Relaxed structures: amorphous SiO2/HfO2 with an oxide layer of 50% Ba and 50% Mo

Each slab has the added oxide between SiO2 below and HfO2 above. Learned potentials melted, quenched and relaxed it. DFT then relaxed only its middle, for up to 12 steps.

A slab (Ba4Hf24Mo4O112Si24), relaxed in r2SCAN:
168
Lattice="10.5 0 0 0 10.5 0 0 0 30" pbc="T T F"
O 10.41 6.859 5.144
O 7.79 6.24 5.154
O 4.939 6.402 5.206
O 6.233 4.165 5.379
O 9.533 4.225 5.484
O 2.525 7.428 5.529
O 0.733 9.463 5.516
O 2.498 0.951 5.694
Si 6.339 5.727 5.709
Si 9.263 5.832 5.737
O 10.414 1.648 5.801
O 7.831 2.153 5.776
O 5.089 1.95 5.938
Si 0.988 7.881 5.865
Si 1.001 0.464 6.142
Si 6.422 2.822 6.247
Si 9.294 2.764 6.21
Si 3.802 6.824 6.321
Si 3.625 1.691 6.606
O 2.949 3.075 7.093
O 6.349 5.993 7.316
O 4.55 7.909 7.286
O 3.467 5.588 7.354
O 9.305 6.053 7.361
O 0.857 7.606 7.467
O 0.977 0.293 7.748
O 1.061 4.887 7.704
O 3.947 0.714 7.839
O 9.174 3.035 7.834
O 6.599 3.22 7.834
O 7.126 8.416 7.791
Si 2.572 4.368 7.967
Si 5.906 7.375 8.021
Si 0.24 6.236 8.097
O 9.079 9.995 8.479
O 6.504 0.295 8.584
Si 7.905 3.385 8.811
Si 7.565 9.588 8.81
Si 0.063 10.36 9.018
Si 4.949 0.535 9.07
O 7.863 4.941 9.448
O 2.988 4.252 9.54
O 5.651 7.218 9.608
O 0.183 6.28 9.68
O 0.722 9.105 9.823
O 4.396 9.76 9.897
O 10.322 1.054 10.067
O 4.75 1.805 10.081
O 8.199 2.799 10.33
O 7.416 8.988 10.347
O 2.171 1.311 10.8
Si 8.214 4.366 10.93
Si 6.319 7.922 10.91
Si 3.174 4.567 11.132
Si 0.351 5.973 11.248
Si 3.64 1.728 11.29
Si 1.058 8.848 11.4
Si 0.661 1.173 11.466
O 4.516 5.44 11.524
Si 4.044 9.511 11.475
O 9.544 5.02 11.614
O 1.772 5.253 11.591
O 2.667 8.695 11.601
O 6.867 6.708 11.845
O 3.511 3.194 11.947
O 0.371 7.454 11.927
O 7.012 4.251 12.049
O 5.267 8.583 11.955
O 4.112 0.469 12.229
O 0.573 10.174 12.179
Si 5.934 5.459 12.329
O 0.202 2.309 12.435
Ba 8.803 2.731 13.819
O 5.673 5.409 13.938
O 3.074 9.788 14.661
O 5.962 10.238 14.7
O 9.614 5.111 14.758
O 2.81 5.432 14.757
O 9.469 0.334 14.918
O 4.066 1.998 15.084
Mo 4.393 0.27 15.273
Mo 4.402 5.722 15.316
O 4.51 7.4 15.756
O 9.732 7.623 15.944
O 9.825 2.6 16.248
Mo 9.659 5.91 16.297
Mo 9.664 0.867 16.548
Ba 1.959 8.322 16.541
Ba 6.951 8.442 16.539
Ba 2.152 3.044 16.562
O 4.515 4.843 16.831
O 0.815 0.249 17.045
O 0.794 5.459 17.009
O 8.014 5.624 16.989
O 4.392 10.388 17.041
O 8.049 0.262 17.154
O 6.124 6.715 18.746
O 2.665 1.455 18.809
O 9.695 1.454 18.81
O 2.691 6.696 18.759
O 9.691 6.714 18.782
O 6.152 1.396 18.932
O 2.638 4.172 18.872
O 9.668 4.223 18.933
O 2.583 9.409 18.904
O 6.248 9.399 18.891
O 6.175 4.213 18.972
O 9.687 9.459 18.97
Hf 4.427 0.253 19.165
Hf 0.908 5.502 19.205
Hf 4.443 5.466 19.171
Hf 7.889 5.463 19.169
Hf 0.927 0.238 19.275
Hf 7.901 0.266 19.282
Hf 2.671 2.826 20.418
Hf 6.16 2.82 20.421
Hf 9.671 2.863 20.409
Hf 2.681 8.053 20.405
Hf 6.162 8.053 20.396
Hf 9.664 8.069 20.401
O 4.421 6.91 20.623
O 7.903 6.934 20.585
O 0.932 6.951 20.629
O 0.919 1.708 20.672
O 4.384 1.697 20.653
O 7.948 1.724 20.681
O 4.384 4.233 20.831
O 4.421 9.461 20.801
O 0.928 4.234 20.855
O 7.932 4.229 20.862
O 0.931 9.464 20.89
O 7.909 9.453 20.884
O 2.669 3.071 22.537
O 6.167 3.07 22.537
O 9.668 3.071 22.538
O 2.666 8.321 22.538
O 6.168 8.321 22.54
O 9.668 8.321 22.54
O 2.669 0.346 22.733
O 6.171 0.345 22.732
O 9.668 0.345 22.737
O 2.671 5.596 22.73
O 6.168 5.596 22.733
O 9.669 5.594 22.736
Hf 0.92 4.482 23.021
Hf 4.419 4.482 23.022
Hf 7.917 4.482 23.022
Hf 0.919 9.731 23.024
Hf 4.418 9.733 23.022
Hf 7.918 9.732 23.026
Hf 2.67 1.818 24.12
Hf 6.169 1.817 24.12
Hf 9.668 1.817 24.122
Hf 2.67 7.066 24.12
Hf 6.168 7.067 24.122
Hf 9.67 7.067 24.122
O 0.919 0.669 24.547
O 4.42 0.67 24.547
O 0.919 3.108 24.491
O 4.418 3.11 24.493
O 7.915 3.109 24.492
O 0.922 5.917 24.546
O 4.419 5.919 24.549
O 7.917 5.92 24.546
O 0.919 8.357 24.495
O 4.415 8.36 24.492
O 7.918 8.359 24.498
O 7.918 0.669 24.551

A slab (Ba4Hf24Mo4O112Si24), relaxed in r2SCAN:
168
Lattice="10.5 0 0 0 10.5 0 0 0 30" pbc="T T F"
O 7.074 5.351 5.129
O 8.519 3.264 5.2
O 4.987 6.878 5.289
O 9.658 9.838 5.321
O 0.181 1.954 5.468
O 0.359 4.674 5.481
O 10.15 7.222 5.492
O 5.812 2.971 5.567
O 3.707 4.437 5.604
O 2.232 6.563 5.559
O 7.643 7.976 5.57
Si 7.146 3.866 5.798
Si 6.57 6.749 5.779
Si 9.993 3.36 5.892
Si 3.713 6.039 5.952
Si 9.18 8.419 5.996
Si 0.029 0.477 6.12
Si 0.732 6.16 6.06
O 3.584 1.677 6.212
Si 4.358 3.107 6.301
O 1.559 10.446 6.328
Si 2.772 0.63 7.171
O 7.267 3.893 7.422
O 6.54 6.491 7.368
O 9.819 3.483 7.503
O 9.779 0.637 7.565
O 3.912 6.239 7.556
O 9.44 8.628 7.615
O 0.684 6.24 7.69
O 3.672 9.899 7.772
O 4.418 3.445 7.871
O 2.139 1.494 8.399
Si 8.556 4.02 8.377
Si 5.299 6.483 8.38
Si 9.726 9.904 8.641
O 8.817 5.601 8.7
O 5.214 7.961 9.044
Si 10.303 6.202 9.07
Si 4.147 9.18 9.144
Si 4.38 3.935 9.387
O 5.338 5.316 9.512
O 8.382 9.969 9.521
O 0.477 10.35 9.578
O 8.313 3.165 9.728
Si 1.399 1.171 9.814
O 2.864 4.299 9.764
O 10.18 7.576 9.939
O 2.815 8.764 10.017
O 0.475 5.176 10.112
O 0.849 2.606 10.297
O 4.662 10.207 10.331
O 4.926 2.795 10.372
Si 1.497 4.06 10.606
O 2.349 0.743 11.061
Si 3.247 9.923 11.144
Si 8.275 10.073 11.138
Si 8.331 2.792 11.341
O 8.281 1.152 11.557
Si 10.066 7.824 11.595
O 7.021 9.326 11.762
O 9.622 9.382 11.762
Ba 6.475 6.816 11.859
Si 5.289 2.962 11.966
O 6.885 3.265 11.994
O 9.466 3.501 12.16
O 1.931 4.319 12.174
O 1.047 7.722 12.249
O 3.407 6.629 12.334
O 9.043 6.797 12.26
O 4.627 4.424 12.357
O 3.25 9.252 12.607
Si 3.234 5.084 12.843
O 4.774 1.823 12.941
Si 2.478 7.84 12.962
Ba 6.617 0.211 13.852
Ba 9.628 4.978 14.039
O 0.922 0.87 14.111
O 5.872 8.147 14.278
O 3.06 4.986 14.432
O 6.689 5.537 14.365
O 2.384 7.623 14.525
O 8.886 1.415 15.144
Ba 2.984 2.29 15.072
O 9.743 9.145 15.062
Mo 10.256 0.353 15.282
Mo 6.184 6.849 15.413
O 6.033 2.132 15.553
Hf 2.337 6.268 15.985
O 1.241 4.296 16.068
O 4.639 6.486 16.214
O 0.375 6.764 16.168
O 7.68 7.306 16.353
O 0.748 0.484 16.812
Hf 9.594 8.052 16.918
Mo 6.034 2.977 17.042
O 2.616 8.217 17.049
O 4.33 10.47 17.048
O 4.471 3.638 17.148
O 7.263 4.285 17.14
O 8.829 9.937 17.541
Hf 0.977 4.062 17.97
Mo 3.364 9.433 18.047
O 2.022 2.43 18.242
O 2.254 5.596 18.253
O 6.283 1.879 18.543
O 9.06 6.901 18.531
O 0.365 8.583 18.561
Hf 0.259 0.107 18.815
O 9.377 1.646 18.763
O 9.636 4.26 18.815
O 6.062 6.221 18.802
Hf 7.815 5.395 18.882
O 2.321 0.021 19.147
Hf 7.77 0.176 19.098
O 4.303 8.518 19.192
O 6.676 9.213 19.609
O 9.327 9.768 20.132
Hf 2.524 2.16 20.163
O 3.994 3.804 20.159
Hf 2.55 5.502 20.231
Hf 5.862 7.536 20.22
Hf 9.737 7.785 20.216
Hf 9.403 2.846 20.308
O 1.283 3.888 20.253
O 7.502 3.927 20.256
Hf 5.74 2.798 20.423
O 0.646 1.364 20.675
O 0.822 6.595 20.748
O 7.857 6.72 20.722
O 4.355 1.335 20.762
O 7.701 1.462 20.774
O 4.193 6.477 20.848
O 2.5 2.589 22.426
O 6.005 2.586 22.425
O 9.503 2.589 22.429
O 2.5 7.84 22.427
O 6.005 7.836 22.423
O 9.506 7.837 22.423
O 2.502 0.061 22.624
O 6.004 0.058 22.619
O 9.502 0.06 22.619
O 2.503 5.31 22.622
O 6.003 5.309 22.616
O 9.504 5.309 22.624
Hf 0.751 1.176 22.911
Hf 4.254 1.173 22.908
Hf 7.753 1.175 22.91
Hf 0.754 6.425 22.911
Hf 4.253 6.424 22.907
Hf 7.754 6.423 22.905
Hf 2.503 3.837 24.011
Hf 6.003 3.838 24.008
Hf 9.503 3.838 24.015
Hf 2.502 9.088 24.012
Hf 6.004 9.086 24.008
Hf 9.502 9.087 24.009
O 0.753 2.543 24.386
O 4.253 2.541 24.38
O 7.754 2.543 24.385
O 0.754 4.986 24.438
O 4.254 4.983 24.434
O 7.75 4.986 24.436
O 0.751 7.793 24.386
O 4.255 7.79 24.381
O 7.754 7.792 24.378
O 0.75 10.235 24.436
O 4.254 10.232 24.435
O 7.752 10.234 24.436

A slab (Ba4Hf24Mo4O112Si24), relaxed in r2SCAN:
168
Lattice="10.5 0 0 0 10.5 0 0 0 30" pbc="T T F"
O 1.726 0.815 5.141
O 8.563 4.352 5.194
O 4.494 1.259 5.34
O 8.873 7.211 5.274
O 9.904 9.843 5.262
O 7.326 1.817 5.465
O 9.898 2.016 5.499
O 2.766 3.223 5.522
O 5.592 3.574 5.746
Si 0.227 0.651 5.803
Si 2.967 1.622 5.833
O 6.58 5.995 5.803
Si 8.563 2.838 5.88
Si 8.208 5.837 5.85
Si 5.797 2.002 6.008
O 1.761 5.754 6.027
Si 9.53 8.482 6.089
Si 2.728 4.519 6.476
Si 5.654 4.928 6.611
O 0.451 7.987 6.644
O 4.114 5.325 6.737
Si 1.43 6.865 7.178
O 8.553 8.902 7.303
O 0.432 0.506 7.419
O 2.876 1.287 7.427
O 8.64 5.703 7.421
O 8.455 3.114 7.494
O 5.712 1.647 7.578
O 2.737 7.598 7.808
O 2.188 3.916 7.891
O 6.353 4.644 8.058
Si 7.969 4.474 8.268
Si 1.719 0.686 8.402
O 0.811 6.047 8.43
O 6.681 10.021 8.721
Si 8.082 9.222 8.8
Si 5.91 0.903 8.99
O 2.277 9.816 9.034
Si 1.576 4.802 9.106
Si 2.734 8.295 9.297
O 8.056 7.782 9.545
O 1.363 1.583 9.703
O 9.067 10.19 9.701
O 8.268 4.531 9.823
O 4.597 0.536 9.905
O 6.767 1.93 9.904
O 0.464 4.083 10.019
O 4.109 8.004 10.111
O 2.707 5.388 10.15
O 1.536 7.718 10.288
Si 7.711 7.797 11.124
Si 2.111 6.513 11.223
Si 1.352 1.386 11.311
O 6.299 8.505 11.269
Si 9.166 10.343 11.323
Si 8.064 4.684 11.408
Si 4.339 0.436 11.522
Si 6.881 1.971 11.521
Si 0.408 4.168 11.644
O 0.209 0.27 11.734
O 7.859 6.276 11.736
Si 4.721 7.951 11.731
O 2.813 0.939 11.846
O 8.172 1.024 11.875
O 6.991 3.561 11.922
O 8.793 8.83 11.888
O 1.087 2.776 12.104
O 1.084 5.582 12.098
O 5.503 1.385 12.174
O 9.402 4.224 12.173
O 3.032 7.241 12.304
O 4.279 9.499 12.272
O 5.336 6.865 12.759
Ba 2.048 9.225 14.111
Ba 3.794 5.294 14.162
Ba 7.355 7.494 14.46
O 1.186 4.307 14.748
O 8.44 9.999 14.734
O 4.833 3.049 15.301
O 1.604 6.97 15.356
O 9.367 5.829 15.554
O 5.461 6.491 15.619
Mo 0.601 5.554 15.797
O 3.788 10.142 15.799
O 0.438 10.259 15.903
Mo 9.227 10.242 16.26
O 6.229 8.99 16.383
O 5.853 1.121 16.848
Mo 5.108 2.828 16.976
Mo 4.948 9.908 17.049
O 8.659 1.254 17.133
O 3.534 5.035 17.205
O 6.055 4.381 17.308
O 8.816 8.839 17.263
O 0.768 4.961 17.489
Hf 5.093 6.286 17.463
O 3.559 2.215 17.63
O 4.096 8.163 17.669
Ba 8.521 4.718 18.262
O 6.375 2.531 18.894
Hf 2.511 4.851 18.924
O 6.66 6.904 18.857
O 4.274 10.385 18.855
O 9.468 6.886 18.986
O 6.788 9.952 19.026
Hf 7.944 1.214 19.07
O 1.478 3.022 19.136
O 1.681 6.781 19.119
O 1.816 10.078 19.233
Hf 2.947 8.323 19.395
Hf 8.301 8.402 19.398
Hf 2.867 1.498 19.506
O 4.121 6.187 19.53
O 9.344 10.265 19.522
O 9.221 2.496 19.783
O 3.871 3.502 19.851
Hf 0.205 6.607 20.599
Hf 5.691 6.69 20.649
Hf 5.545 10.128 20.636
Hf 5.57 2.986 20.679
Hf 0.262 3.286 20.732
O 9.633 4.923 20.703
Hf 0.416 9.955 20.712
O 4.41 8.436 20.756
O 4.287 1.257 20.942
O 6.459 4.822 21.047
O 9.634 8.326 21.008
O 1.396 1.343 21.119
O 6.919 1.263 21.099
O 1.661 4.904 21.056
O 6.941 8.346 21.11
O 1.677 8.346 21.151
O 0.448 3.089 22.791
O 5.698 3.09 22.797
O 0.446 6.591 22.793
O 5.696 6.592 22.797
O 0.446 10.089 22.792
O 5.695 10.09 22.798
O 2.977 3.09 22.991
O 8.225 3.091 22.994
O 2.975 6.59 22.991
O 8.223 6.593 22.995
O 2.974 10.091 22.992
O 8.223 10.091 22.995
Hf 1.863 1.341 23.275
Hf 7.112 1.341 23.283
Hf 1.864 4.839 23.276
Hf 7.114 4.841 23.281
Hf 1.862 8.34 23.276
Hf 7.11 8.342 23.285
Hf 4.449 3.089 24.381
Hf 9.701 3.09 24.379
Hf 4.446 6.589 24.382
Hf 9.699 6.591 24.379
Hf 4.446 10.09 24.382
Hf 9.699 10.09 24.379
O 0.494 1.341 24.747
O 0.495 4.838 24.747
O 0.494 8.341 24.75
O 3.301 1.341 24.805
O 5.743 1.34 24.754
O 8.554 1.341 24.808
O 3.303 4.84 24.805
O 5.743 4.84 24.752
O 8.555 4.843 24.807
O 3.301 8.34 24.803
O 5.742 8.34 24.757
O 8.554 8.342 24.808

A slab (Ba4Hf24Mo4O112Si24), relaxed in r2SCAN:
168
Lattice="10.5 0 0 0 10.5 0 0 0 30" pbc="T T F"
O 9.453 1.031 5.247
O 0.976 9.902 5.239
O 2.692 1.472 5.26
O 9.105 8.671 5.446
O 3.424 9.337 5.433
O 3.265 4.152 5.482
O 4.354 6.725 5.506
O 8.498 3.562 5.629
Si 9.963 10.041 5.759
O 0.69 3.065 5.878
O 5.934 4.643 5.917
Si 2.359 10.477 5.855
Si 9.647 2.476 6.042
Si 2.338 2.895 6.01
O 8.193 6.123 5.973
Si 4.397 5.188 6.12
Si 4.208 8.184 6.253
Si 7.524 4.675 6.357
O 5.645 8.907 6.531
Si 8.807 7.499 6.579
O 10.143 7.243 7.442
O 9.979 10.101 7.381
O 2.252 0.192 7.487
O 9.347 2.107 7.606
O 2.799 2.696 7.567
O 3.351 7.867 7.606
O 7.481 0.161 7.733
O 3.961 5.355 7.689
O 7.769 8.031 7.686
Si 6.704 9.219 7.716
O 7.533 4.379 7.944
Si 9.003 0.622 8.163
Si 2.952 1.328 8.431
Si 3.072 6.487 8.441
O 1.5 6.109 8.574
O 4.458 0.77 8.695
Si 0.148 6.929 8.949
O 5.801 8.886 9.049
O 6.881 2.093 9.108
Si 7.769 3.455 9.255
O 9.225 0.417 9.72
Si 5.491 1.523 9.745
O 9.28 3.188 9.813
O 9.555 6.075 9.843
O 2.355 1.713 9.89
O 3.714 7.06 9.874
O 0.524 8.229 9.861
O 6.129 6.447 9.981
Si 5.199 7.764 10.043
O 4.872 2.84 10.447
O 7.155 4.159 10.559
O 2.184 4.484 10.584
O 5.676 0.485 10.94
Si 2.157 2.969 10.956
Si 6.503 5.462 11.188
Si 9.018 0.207 11.304
Si 9.73 3.001 11.369
Si 9.274 5.987 11.47
O 5.354 8.431 11.523
Si 0.554 8.476 11.495
O 0.737 2.481 11.636
O 7.782 9.708 11.582
O 8.858 1.711 11.947
Si 6.189 9.794 11.891
O 10.311 9.905 11.856
Si 4.787 3.254 12.028
O 9.645 4.492 12.04
O 5.202 4.899 12.041
O 7.723 6.202 11.979
O 10.188 7.176 12.072
O 1.952 8.536 12.221
O 3.208 2.844 12.285
Ba 2.615 6.035 12.614
O 5.711 2.559 13.119
O 5.968 10.139 13.425
Ba 1.837 0.426 13.743
O 0.665 6.454 14.481
Hf 5.806 1.198 14.61
O 3.099 4.8 14.965
O 4.027 1.022 15.108
O 10.12 1.545 15.093
O 1.228 9.083 15.492
O 7.478 2.284 15.586
Mo 0.924 7.403 15.901
O 7.631 7.907 16.036
O 5.037 6.472 16.071
O 6.454 10.389 16.239
Mo 9.037 1.884 16.384
Mo 3.829 5.306 16.427
Ba 7.454 5.177 16.494
O 2.389 6.71 16.653
O 4.883 3.897 16.846
O 8.98 0.026 16.889
O 9.701 3.521 16.872
O 10.016 7.088 16.968
Mo 7.477 9.202 17.11
Ba 4.214 0.222 17.744
O 6.203 8.66 18.389
O 8.702 1.791 18.529
O 3.521 5.381 18.49
O 3.254 2.339 18.564
O 3.444 8.485 18.645
O 8.63 8.877 18.635
O 6.019 2.046 18.724
O 8.741 5.33 18.713
O 0.667 1.775 18.804
O 0.741 5.291 18.835
O 6.06 5.407 18.816
O 0.672 8.855 18.856
Hf 10.036 0.087 19.149
Hf 4.751 3.57 19.068
Hf 9.993 3.577 19.063
Hf 10.04 7.012 19.112
Hf 4.67 7.061 19.16
O 3.156 0.124 20.207
Hf 7.269 1.801 20.237
Hf 2.192 1.874 20.239
Hf 2.133 5.296 20.33
Hf 7.424 5.325 20.317
Hf 2.201 8.867 20.256
Hf 7.303 8.923 20.372
O 8.568 0.094 20.491
O 8.525 3.527 20.456
O 8.53 7.135 20.481
O 3.346 3.695 20.616
O 3.331 6.965 20.622
O 6.092 0.032 20.735
O 0.762 3.583 20.73
O 0.785 7.055 20.739
O 5.996 7.226 20.724
O 0.728 0.085 20.781
O 6.031 3.618 20.764
O 1.925 1.848 22.42
O 7.176 1.848 22.422
O 1.925 5.342 22.419
O 7.175 5.344 22.423
O 1.924 8.847 22.416
O 7.173 8.846 22.421
O 4.647 1.843 22.61
O 9.897 1.851 22.617
O 4.647 5.34 22.615
O 9.896 5.346 22.614
O 4.646 8.842 22.613
O 9.896 8.847 22.616
Hf 0.512 0.098 22.902
Hf 5.762 0.094 22.903
Hf 0.515 3.599 22.905
Hf 5.765 3.592 22.903
Hf 0.51 7.096 22.9
Hf 5.761 7.092 22.904
Hf 3.179 1.842 24.004
Hf 8.428 1.847 24.008
Hf 3.176 5.34 24.004
Hf 8.427 5.345 24.007
Hf 3.174 8.841 24.001
Hf 8.424 8.845 24.006
O 1.881 0.093 24.375
O 4.323 0.092 24.425
O 7.131 0.096 24.378
O 9.573 0.098 24.428
O 1.884 3.596 24.38
O 4.326 3.589 24.429
O 7.133 3.596 24.38
O 9.576 3.599 24.433
O 1.88 7.097 24.372
O 4.321 7.09 24.428
O 7.129 7.099 24.379
O 9.572 7.095 24.429

A slab (Ba4Hf24Mo4O112Si24), relaxed in r2SCAN:
168
Lattice="10.5 0 0 0 10.5 0 0 0 30" pbc="T T F"
O 9.097 1.572 5.056
O 8.231 4.339 5.144
O 7.171 6.848 5.146
O 8.261 9.441 5.201
O 0.413 10.182 5.445
Si 9.341 0.075 5.707
Si 8.939 3.014 5.847
O 5.529 4.785 5.816
Si 7.1 5.345 5.826
Si 7.196 8.347 5.833
O 3.192 10.084 5.797
O 5.653 8.899 5.851
O 5.599 0.946 6.03
O 2.897 3.779 6.269
O 10.487 3.394 6.358
Si 4.717 10.113 6.417
Si 1.708 10.411 6.428
O 1.726 1.472 6.867
O 7.702 2.66 6.871
Si 1.526 3.075 6.932
Si 4.393 4.19 6.874
Si 6.295 1.896 7.168
O 9.164 0.213 7.324
O 7.541 5.536 7.386
O 7.702 8.119 7.363
O 5.116 2.912 7.57
O 1.435 9.415 7.685
O 4.487 10.1 8.026
O 4.138 5.215 8.107
Si 7.386 6.855 8.329
O 6.744 0.899 8.36
O 1.603 3.578 8.466
Si 8.28 0.438 8.645
O 5.848 6.997 8.828
O 8.986 1.733 9.28
O 0.942 7.736 9.327
Si 1.043 9.372 9.286
Si 4.958 5.761 9.428
O 1.22 0.537 9.541
O 8.415 6.732 9.53
O 8.316 9.703 9.643
Si 4.493 10.107 9.652
Si 1.282 3.937 9.973
O 5.843 4.614 10.204
O 1.54 5.473 10.25
O 3.383 9.008 10.235
O 4.051 1.026 10.326
O 10.225 3.745 10.34
O 5.848 9.604 10.403
Si 9.234 2.523 10.63
O 4.103 6.477 10.599
Si 0.893 6.867 10.705
O 2.275 3.046 10.862
O 0.252 9.421 10.867
Si 7.416 9.625 10.998
Si 0.697 0.455 11.124
Si 8.458 6.829 11.15
O 7.873 3.103 11.242
Si 3.463 7.754 11.333
Si 3.102 1.809 11.461
Si 6.774 4.307 11.544
O 10.015 6.713 11.501
O 10.055 1.507 11.628
O 7.72 8.174 11.638
O 7.665 5.626 11.822
O 1.96 7.436 11.778
O 2.02 0.689 12.015
O 7.527 0.275 12.069
O 3.973 2.208 12.703
O 4.139 8.111 12.777
O 6.16 3.864 12.93
Ba 5.22 0.085 12.972
Ba 8.031 2.482 14.137
O 1.881 8.996 14.265
O 9.576 6.956 14.623
Mo 3.333 8.21 14.611
O 1.301 3.765 14.685
Ba 4.348 3.762 14.664
O 3.893 6.357 15.03
O 5.756 1.226 15.2
O 4.503 9.363 15.158
O 9.401 4.108 15.885
O 2.981 0.893 16.028
O 6.781 3.572 16.12
Mo 0.73 4.202 16.231
Mo 9.211 7.223 16.251
O 9.285 8.945 16.431
Mo 4.633 0.802 16.53
O 7.576 6.423 16.494
O 2.64 7.822 16.463
Si 3.363 6.365 16.626
O 2.365 5.091 16.719
O 0.006 6.071 17.069
O 0.774 2.769 17.227
Hf 7.88 4.588 17.219
O 4.799 2.242 17.585
Ba 0.884 9.936 17.622
O 5.009 9.937 17.627
O 4.524 6.205 17.702
O 8.909 7.293 18.79
O 9.301 4.26 18.888
O 9.589 1.12 19.017
O 6.757 4.451 19.008
O 1.788 1.245 19.118
O 1.265 7.733 19.118
O 6.871 0.912 19.204
O 1.35 4.517 19.277
Hf 0.007 6.176 19.337
Hf 0.279 2.638 19.436
O 6.249 7.915 19.421
Hf 5.646 2.609 19.472
Hf 5.374 6.048 19.54
Hf 5.536 9.841 19.628
O 4.351 4.095 19.934
O 3.648 9.385 20.116
O 4.541 1.205 20.316
Hf 8.371 0.801 20.626
O 3.761 6.459 20.588
Hf 8.041 7.841 20.598
Hf 2.352 7.973 20.743
O 9.123 9.479 20.657
Hf 2.654 0.75 20.767
Hf 8.159 4.359 20.774
Hf 2.627 4.6 20.783
O 9.396 2.706 21.008
O 9.243 6.092 20.961
O 1.695 2.695 21.19
O 6.767 2.78 21.167
O 6.678 6.012 21.177
O 1.326 6.182 21.246
O 1.427 9.712 21.294
O 6.681 9.711 21.257
O 2.646 0.921 22.882
O 7.898 0.929 22.889
O 2.648 4.425 22.883
O 7.898 4.419 22.888
O 2.647 7.923 22.887
O 7.897 7.923 22.887
O 0.119 0.923 23.077
O 5.37 0.925 23.078
O 0.12 4.425 23.079
O 5.37 4.422 23.081
O 0.119 7.924 23.081
O 5.371 7.923 23.082
Hf 1.234 2.674 23.364
Hf 6.487 2.674 23.374
Hf 1.235 6.175 23.369
Hf 6.484 6.172 23.371
Hf 1.235 9.674 23.367
Hf 6.484 9.675 23.369
Hf 3.898 0.922 24.467
Hf 9.15 0.923 24.472
Hf 3.898 4.421 24.47
Hf 9.15 4.422 24.473
Hf 3.899 7.922 24.471
Hf 9.149 7.923 24.471
O 2.604 2.674 24.837
O 2.604 6.174 24.844
O 7.855 6.175 24.844
O 2.604 9.677 24.842
O 7.855 9.677 24.842
O 5.045 2.671 24.896
O 7.855 2.676 24.851
O 10.298 2.672 24.892
O 5.046 6.172 24.895
O 10.296 6.173 24.895
O 5.045 9.673 24.893
O 10.296 9.674 24.895
